Relaxed surfaces of Co5Si3 (I4/mcm)

Miller indices refer to the conventional cell with roughly a = 8.7 Å, c = 4.6 Å. A slab's termination, or an adsorbate's site, needn't be the most stable one. Unless it was free, the lattice is the bulk crystal's, which may come from another functional.

A (101) slab (30 Co and 18 Si atoms, net moment 31.9 μB), relaxed in r2SCAN:
48
Lattice="6.5402 0 0 0.8229 6.4883 0 0 0 25.6432" pbc="T T F"
Co 1.477 3.837 7.382
Si 2.053 1.681 7.478
Si 5.127 0.675 7.577
Co 5.799 4.949 7.708
Co 4.077 2.683 7.876
Si 3.371 4.844 7.99
Co 1.57 6.272 7.981
Co 6.422 2.391 8.46
Co 3.268 0.316 8.98
Si 0.629 4.39 9.474
Si 1.233 1.062 9.724
Co 4.859 4.312 9.729
Co 2.402 2.969 9.776
Co 5.631 0.082 9.961
Si 4.453 2.001 10.122
Co 2.418 5.385 10.52
Co 6.541 2.496 11.11
Si 4.493 5.854 11.411
Co 2.473 1.293 11.718
Si 0.41 0.353 11.801
Co 4.114 3.573 11.787
Co 6.555 4.88 11.935
Si 1.813 3.486 12.145
Co 4.848 1.012 12.481
Co 2.515 5.477 13.162
Si 5.55 3.002 13.498
Co 0.808 1.608 13.708
Si 6.953 6.135 13.843
Co 3.249 2.916 13.856
Co 4.891 5.196 13.926
Si 2.87 0.634 14.232
Co 0.822 3.993 14.533
Co 4.946 1.103 15.123
Si 2.91 4.487 15.522
Co 1.732 6.406 15.682
Co 2.504 2.177 15.914
Co 4.961 3.519 15.868
Si 6.13 5.426 15.919
Si 6.735 2.098 16.169
Co 4.095 6.172 16.663
Co 0.941 4.097 17.183
Co 5.793 0.217 17.662
Si 3.992 1.644 17.653
Co 3.287 3.806 17.767
Co 1.565 1.539 17.935
Si 2.236 5.813 18.066
Si 5.31 4.807 18.165
Co 5.886 2.651 18.261

A (001) slab (50 Co and 30 Si atoms, net moment 54.8 μB), relaxed in r2SCAN:
80
Lattice="8.6478 0 0 0 8.6478 0 0 0 25.6198" pbc="T T F"
Si 0 0 6.923
Co 0 4.324 7.153
Co 0.583 1.875 8.208
Co 8.065 6.772 8.208
Si 7.146 2.84 8.299
Si 1.502 5.808 8.299
Co 6.782 0.604 8.352
Si 2.844 1.479 8.354
Co 4.969 2.36 8.435
Co 2.301 3.664 8.425
Co 6.347 4.984 8.425
Co 3.679 6.288 8.435
Si 5.804 7.169 8.354
Co 1.865 8.044 8.352
Co 4.324 0 9.148
Si 4.324 4.324 9.152
Si 0 0 9.339
Co 0 4.324 9.352
Si 5.71 1.388 10.455
Si 1.412 2.897 10.534
Si 7.236 5.751 10.534
Si 2.938 7.26 10.455
Co 1.881 0.67 10.593
Co 7.973 1.876 10.566
Co 3.634 2.461 10.551
Co 6.192 3.638 10.565
Co 2.455 5.009 10.565
Co 5.014 6.187 10.551
Co 0.675 6.772 10.566
Co 6.767 7.978 10.593
Co 4.324 0 11.608
Co 0 4.324 11.65
Si 4.324 4.324 11.63
Si 0 0 11.663
Co 6.763 0.679 12.81
Si 2.945 1.392 12.81
Co 0.687 1.878 12.81
Co 5 2.45 12.81
Si 7.237 2.91 12.81
Co 2.45 3.648 12.81
Co 6.198 5 12.81
Si 1.411 5.738 12.81
Co 3.648 6.198 12.81
Co 7.96 6.77 12.81
Si 5.703 7.256 12.81
Co 1.885 7.969 12.81
Si 0 0 13.957
Co 4.324 0 14.012
Co 0 4.324 13.97
Si 4.324 4.324 13.99
Co 1.881 0.67 15.027
Co 6.767 7.978 15.027
Co 7.973 1.876 15.053
Co 3.634 2.461 15.069
Si 1.412 2.897 15.086
Co 6.192 3.638 15.054
Co 2.455 5.009 15.054
Si 7.236 5.751 15.086
Co 5.014 6.187 15.069
Co 0.675 6.772 15.053
Si 5.71 1.388 15.165
Si 2.938 7.26 15.165
Si 0 0 16.281
Co 0 4.324 16.268
Co 4.324 0 16.472
Si 4.324 4.324 16.468
Co 4.969 2.36 17.185
Co 2.301 3.664 17.194
Co 6.347 4.984 17.194
Co 3.679 6.288 17.185
Co 6.782 0.604 17.268
Si 2.844 1.479 17.265
Si 7.146 2.84 17.321
Si 1.502 5.808 17.321
Si 5.804 7.169 17.265
Co 1.865 8.044 17.268
Co 0.583 1.875 17.412
Co 8.065 6.772 17.412
Co 0 4.324 18.466
Si 0 0 18.697

A (112) slab (50 Co and 30 Si atoms, net moment 56.5 μB), relaxed in r2SCAN:
80
Lattice="6.5402 0 0 0 12.2299 0 0 0 25.7563" pbc="T T F"
Si 1.104 0.103 7.29
Co 3.144 11.303 7.35
Si 4.255 1.012 7.814
Co 5.583 11.361 8.003
Co 6.39 1.753 8.374
Si 6.212 9.115 8.383
Co 3.993 9.288 8.522
Co 4.052 3.113 8.568
Co 6.253 4.215 8.576
Si 1.631 3.137 8.893
Co 1.528 10.441 8.912
Co 1.545 8.068 9.149
Co 2.374 0.974 9.241
Si 0.26 6.239 9.278
Co 2.338 5.277 9.438
Si 0.35 0.002 9.602
Si 3.579 7.184 9.596
Si 3.58 11.244 9.698
Co 4.723 5.281 10.134
Co 4.765 0.875 10.216
Si 5.475 3.067 10.434
Co 5.632 7.917 10.373
Co 5.666 10.441 10.465
Co 3.153 3.085 10.663
Co 3.254 9.204 10.724
Co 0.736 1.802 11.088
Co 0.743 4.309 11.119
Si 0.899 9.17 11.14
Co 1.646 11.378 11.35
Co 1.633 6.972 11.407
Si 6.107 6.133 11.73
Si 2.844 1.056 11.77
Si 2.799 5.069 11.84
Si 6.113 12.222 11.8
Co 4.025 6.951 12.238
Co 4.003 11.379 12.257
Si 4.736 9.149 12.491
Co 4.915 1.814 12.603
Co 4.904 4.337 12.554
Co 2.462 3.028 12.884
Co 2.432 9.202 12.873
Co 6.53 7.893 13.202
Co 6.52 10.416 13.153
Si 0.158 3.081 13.265
Co 0.891 0.851 13.499
Co 0.869 5.279 13.518
Si 2.096 7.16 13.916
Si 5.322 0.008 13.956
Si 5.328 6.097 14.027
Si 2.051 11.174 13.986
Co 3.262 5.258 14.35
Co 3.248 0.852 14.407
Si 3.995 3.06 14.617
Co 4.151 7.921 14.638
Co 4.158 10.427 14.668
Co 1.64 3.026 15.032
Co 1.742 9.145 15.093
Co 5.769 1.789 15.291
Si 5.959 9.163 15.322
Co 5.803 4.313 15.384
Co 0.129 11.354 15.54
Co 0.172 6.949 15.623
Si 1.314 0.986 16.058
Si 1.315 5.046 16.16
Si 4.545 12.228 16.154
Co 2.556 6.953 16.318
Si 4.635 5.991 16.478
Co 2.52 11.255 16.515
Co 3.349 4.161 16.607
Co 3.366 1.788 16.845
Si 3.263 9.093 16.864
Co 0.901 2.942 17.234
Co 5.181 8.015 17.18
Co 0.843 9.117 17.189
Si 5.222 3.115 17.373
Co 5.044 10.477 17.382
Co 5.852 0.869 17.754
Si 0.64 11.218 17.943
Co 1.75 0.927 18.406
Si 3.79 12.127 18.467

A (211) slab (40 Co and 24 Si atoms, net moment 42.5 μB), relaxed in r2SCAN:
64
Lattice="6.5402 0 0 -2.4688 8.9296 0 0 0 25.8394" pbc="T T F"
Co 1.567 6.058 7.345
Si 3.506 7.197 7.264
Si 2.17 0.241 7.564
Si -0.319 4.78 7.659
Co 3.988 4.777 7.676
Co -0.939 7.068 8.154
Co 1.658 8.296 8.265
Co 3.286 2.138 8.365
Co 4.04 8.925 8.741
Si 1.146 1.913 8.88
Co 5.652 2.895 8.933
Co 1.55 4.211 8.912
Co 3.231 6.226 9.364
Si 0.864 6.679 9.588
Si 4.574 1.072 9.829
Si 3.684 4.023 9.821
Co 2.398 0.144 10.022
Co -0.886 5.277 10.003
Si -1.792 7.639 10.455
Si 0.404 3.395 10.666
Co 2.46 7.861 10.796
Co 2.465 2.484 10.98
Co 0.008 1.197 11.051
Co 1.667 5.24 11.276
Co 4.842 3.128 11.619
Co -0.021 7.239 11.838
Co 4.016 5.907 11.89
Co 4.141 0.607 12.111
Si -0.415 4.969 12.186
Si 1.814 0.757 12.389
Si 2.908 4.146 12.835
Co 0.792 3.182 12.947
Co 4.102 8.355 12.892
Si 1.986 7.39 13.004
Si 5.549 1.85 13.45
Co 3.222 1.999 13.729
Si -1.23 6.567 13.653
Co 0.878 5.63 13.949
Co 4.915 4.298 14.001
Co 0.052 8.409 14.221
Co 3.227 6.296 14.564
Co 0.815 1.409 14.789
Co 4.898 0.123 14.86
Co 2.434 3.675 15.043
Si -2.05 8.141 15.174
Si 0.146 3.897 15.385
Co 4.966 2.463 15.818
Co -0.76 6.259 15.836
Si 2.79 1.535 16.011
Si 1.211 7.514 16.019
Si 4.031 4.858 16.252
Co 1.663 5.31 16.476
Co 3.345 7.325 16.928
Co -0.757 8.642 16.906
Si 6.217 0.694 16.959
Co 0.854 2.611 17.098
Co 4.077 0.469 17.474
Co 3.236 3.24 17.574
Co -0.707 4.468 17.686
Si -1.327 6.756 18.181
Co 0.906 6.759 18.164
Si 5.193 2.366 18.276
Co 3.328 5.479 18.494
Si 1.388 4.339 18.576
